Relaxed structures: P63/mmc CuS(0001) on R-3m Bi2Se3(0001)

4 cells of CuS(0001) on 3 of Bi2Se3(0001), with [2-1-10] along [10-10]; the film is strained by −4.3% and −4.3% in the plane and +2.1% along its normal. The learned potential PET-MAD placed the film on the substrate, for up to three pairs of terminations. DFT then relaxed up to 6 Å on each side of the interface, with the rest of the substrate held and the rest of the film rigid, and the same atoms of each slab alone.

The interface (18 Bi, 24 Cu, 24 S and 27 Se atoms), relaxed in r2SCAN+rVV10:
93
Lattice="0 7.1838 0 -6.2213 -3.5919 0 0 0 57.6" pbc="T T F"
Se -6.213 -3.585 7.108
Se -4.139 0.007 7.108
Se -2.066 3.599 7.108
Bi -4.141 -2.388 8.646
Bi -6.215 1.204 8.646
Bi -2.067 1.204 8.646
Se -6.216 -1.194 10.583
Se -2.069 -1.194 10.583
Se -4.143 2.398 10.583
Bi -4.148 0 12.502
Bi 0 0 12.502
Bi -2.074 3.592 12.502
Se -4.148 -2.395 14.061
Se -2.074 1.197 14.061
Se 0 4.789 14.061
Se -2.074 -1.197 16.807
Se -4.148 2.395 16.807
Se 0 2.395 16.807
Bi -4.148 0 18.366
Bi 0 0 18.366
Bi -2.074 3.592 18.366
Se -4.148 -2.395 20.302
Se -2.074 1.197 20.302
Se 0 4.789 20.302
Bi -2.074 -1.197 22.237
Bi -4.148 2.395 22.237
Bi 0 2.395 22.237
Se -4.148 0 23.796
Se 0 0 23.796
Se -2.074 3.592 23.796
Se -4.148 -2.395 26.542
Se -2.074 1.197 26.542
Se 0 4.789 26.542
Bi -2.074 -1.197 28.101
Bi -4.148 2.395 28.101
Bi 0 2.395 28.101
Se -4.168 -0.051 30.043
Se -6.171 3.6 30.042
Se -2.111 3.631 30.042
Bi -2.076 1.195 31.913
Bi -0.004 4.787 31.943
Bi -4.15 4.787 31.982
Se -2.012 -1.126 33.528
Se -4.122 2.298 33.527
Se -0.1 2.415 33.528
Cu -1.174 -0.663 35.931
Cu -4.138 1.337 35.922
Cu -0.924 2.906 35.928
Cu -4.156 -2.399 36.474
S -2.079 1.194 36.608
S -5.096 -0.488 36.653
S -5.333 3.012 36.653
S -2.031 4.649 36.654
Cu -2.078 1.192 38.843
Cu -5.171 -0.587 38.875
Cu -5.213 2.995 38.874
Cu -2.073 4.76 38.876
S -3.096 -0.612 39.684
S -0.007 1.213 39.684
S -3.133 2.974 39.684
S -0.005 4.783 39.691
S -3.118 -0.61 41.77
S -0.008 1.186 41.77
S -3.118 2.982 41.77
S -0.008 4.778 41.77
Cu -4.156 1.187 42.558
Cu -1.045 2.983 42.558
Cu -4.156 4.779 42.558
Cu -1.045 6.575 42.558
Cu -5.191 -0.607 44.88
S -4.154 1.188 44.878
Cu -2.08 1.188 44.88
Cu -5.191 2.985 44.88
S -1.044 2.984 44.878
S -4.154 4.78 44.878
Cu -2.08 4.78 44.88
S -1.044 6.576 44.878
Cu -4.178 -2.406 47.182
Cu -1.067 -0.61 47.182
Cu -4.178 1.186 47.182
Cu -1.067 2.982 47.182
S -3.141 -0.612 47.961
S -0.03 1.184 47.961
S -3.141 2.98 47.961
S -0.03 4.776 47.961
S -3.146 -0.628 50.137
S -0.035 1.168 50.137
S -3.146 2.964 50.137
S -0.035 4.76 50.137
Cu -5.219 -0.626 50.509
Cu -2.108 1.17 50.509
Cu -5.219 2.966 50.509
Cu -2.108 4.762 50.509

The strained slab of P63/mmc CuS(0001) alone (24 Cu and 24 S atoms), relaxed in r2SCAN+rVV10:
48
Lattice="0 7.1838 0 -6.2213 -3.5919 0 0 0 28" pbc="T T F"
Cu -4.157 -2.398 6.89
Cu -1.044 -0.603 6.892
Cu -4.154 1.193 6.889
Cu -1.045 2.99 6.885
S -5.193 -0.601 7.23
S -2.081 1.194 7.231
S -5.192 2.989 7.23
S -2.082 4.786 7.228
Cu -5.188 -0.607 9.481
Cu -2.077 1.189 9.482
Cu -5.188 2.985 9.48
Cu -2.077 4.781 9.479
S -3.114 -0.607 10.293
S -0.004 1.189 10.293
S -3.115 2.986 10.293
S -0.004 4.782 10.293
S -3.114 -0.597 12.376
S -0.004 1.199 12.376
S -3.114 2.995 12.376
S -0.004 4.791 12.376
Cu -4.152 -2.392 13.164
Cu -1.041 -0.596 13.164
Cu -4.152 1.2 13.164
Cu -1.041 2.996 13.164
S -4.15 -2.39 15.484
Cu -5.187 -0.594 15.486
S -1.04 -0.594 15.484
S -4.15 1.202 15.484
Cu -2.076 1.202 15.486
Cu -5.187 2.998 15.486
S -1.04 2.997 15.484
Cu -2.076 4.794 15.486
Cu -4.174 -2.393 17.788
Cu -1.064 -0.597 17.788
Cu -4.174 1.199 17.788
Cu -1.064 2.995 17.788
S -3.137 -0.598 18.568
S -0.026 1.198 18.568
S -3.137 2.994 18.568
S -0.026 4.79 18.568
S -3.142 -0.614 20.743
S -0.031 1.182 20.743
S -3.142 2.978 20.743
S -0.031 4.774 20.743
Cu -5.215 -0.613 21.115
Cu -2.105 1.183 21.115
Cu -5.215 2.979 21.115
Cu -2.105 4.775 21.115

The interface (18 Bi, 24 Cu, 24 S and 27 Se atoms), relaxed in r2SCAN+rVV10:
93
Lattice="0 7.1838 0 -6.2213 -3.5919 0 0 0 57.6" pbc="T T F"
Se -6.213 -3.585 7.187
Se -4.139 0.007 7.187
Se -2.066 3.599 7.187
Bi -4.141 -2.388 8.726
Bi -6.215 1.204 8.726
Bi -2.067 1.204 8.726
Se -6.216 -1.194 10.662
Se -2.069 -1.194 10.662
Se -4.143 2.398 10.662
Bi -4.148 0 12.581
Bi 0 0 12.581
Bi -2.074 3.592 12.581
Se -4.148 -2.395 14.14
Se -2.074 1.197 14.14
Se 0 4.789 14.14
Se -2.074 -1.197 16.887
Se -4.148 2.395 16.887
Se 0 2.395 16.887
Bi -4.148 0 18.446
Bi 0 0 18.446
Bi -2.074 3.592 18.446
Se -4.148 -2.395 20.381
Se -2.074 1.197 20.381
Se 0 4.789 20.381
Bi -2.074 -1.197 22.317
Bi -4.148 2.395 22.317
Bi 0 2.395 22.317
Se -4.148 0 23.875
Se 0 0 23.875
Se -2.074 3.592 23.875
Se -4.148 -2.395 26.622
Se -2.074 1.197 26.622
Se 0 4.789 26.622
Bi -2.074 -1.197 28.181
Bi -4.148 2.395 28.181
Bi 0 2.395 28.181
Se -6.171 -3.553 30.166
Se -4.146 -0.068 30.167
Se -2.144 3.621 30.164
Bi -4.154 -2.395 32.032
Bi -2.079 1.198 32.006
Bi -0.008 4.787 31.981
Se -4.178 2.271 33.605
Se -0.109 2.473 33.613
Se -1.972 6.037 33.606
Cu -1.173 -0.657 35.884
Cu -4.194 1.325 35.882
Cu -0.967 2.951 35.885
Cu -4.188 -2.387 36.242
S -3.224 -0.509 36.633
S -0.078 1.099 36.639
S -3.041 3.022 36.638
S -0.037 4.797 36.597
S -3.212 -0.551 38.736
S -0.05 1.126 38.742
S -3.082 3.027 38.74
S -0.039 4.792 38.704
Cu -5.294 -0.631 39.52
Cu -2.117 1.197 39.538
Cu -5.162 2.952 39.519
Cu -2.108 4.868 39.517
Cu -4.185 -2.343 41.829
S -5.222 -0.547 41.826
Cu -1.074 -0.547 41.829
Cu -4.185 1.249 41.829
S -2.111 1.249 41.826
S -5.222 3.045 41.826
Cu -1.074 3.045 41.829
S -2.111 4.841 41.826
Cu -5.224 -0.549 44.148
Cu -2.113 1.246 44.148
Cu -5.224 3.042 44.148
Cu -2.113 4.838 44.148
S -3.151 -0.549 44.936
S -0.04 1.247 44.936
S -3.151 3.043 44.936
S -0.04 4.839 44.936
S -3.148 -0.555 47.019
S -0.037 1.241 47.019
S -3.148 3.037 47.019
S -0.037 4.832 47.019
Cu -4.185 -2.351 47.832
Cu -1.074 -0.555 47.832
Cu -4.185 1.241 47.832
Cu -1.074 3.037 47.832
S -4.189 -2.348 50.082
S -1.079 -0.552 50.082
S -4.189 1.244 50.082
S -1.079 3.04 50.082
Cu -5.225 -0.552 50.418
Cu -2.115 1.244 50.418
Cu -5.225 3.04 50.418
Cu -2.115 4.836 50.418

The strained slab of P63/mmc CuS(0001) alone (24 Cu and 24 S atoms), relaxed in r2SCAN+rVV10:
48
Lattice="0 7.1838 0 -6.2213 -3.5919 0 0 0 28.8" pbc="T T F"
S -0.267 5.109 6.662
Cu -1.172 -0.464 7.758
Cu -4.816 1.341 8.111
Cu -0.943 3.562 8.093
Cu -4.309 -2.228 8.153
S -3.291 -0.321 8.442
S -3.234 3.08 8.376
S -0.248 1.433 8.457
S -6.189 1.063 10.177
S -3.141 -0.565 10.528
S -0.096 1.194 10.543
S -3.222 3.089 10.479
Cu -5.362 2.871 11.204
Cu -1.956 4.834 11.185
Cu -5.233 -0.604 11.311
Cu -2.192 1.302 11.288
Cu -4.205 -2.346 13.574
S -5.242 -0.55 13.572
Cu -1.095 -0.55 13.574
Cu -4.205 1.246 13.574
S -2.132 1.246 13.572
S -5.242 3.042 13.572
Cu -1.095 3.042 13.574
S -2.132 4.838 13.572
Cu -5.244 -0.552 15.894
Cu -2.133 1.244 15.894
Cu -5.244 3.04 15.894
Cu -2.133 4.836 15.894
S -3.171 -0.551 16.682
S -0.06 1.244 16.682
S -3.171 3.041 16.682
S -0.06 4.836 16.682
S -3.168 -0.558 18.764
S -0.057 1.238 18.764
S -3.168 3.034 18.764
S -0.057 4.83 18.764
Cu -4.205 -2.353 19.577
Cu -1.095 -0.557 19.577
Cu -4.205 1.238 19.577
Cu -1.095 3.034 19.577
S -4.21 -2.351 21.828
S -1.099 -0.555 21.828
S -4.21 1.241 21.828
S -1.099 3.037 21.828
Cu -5.246 -0.554 22.164
Cu -2.135 1.241 22.164
Cu -5.246 3.037 22.164
Cu -2.135 4.833 22.164
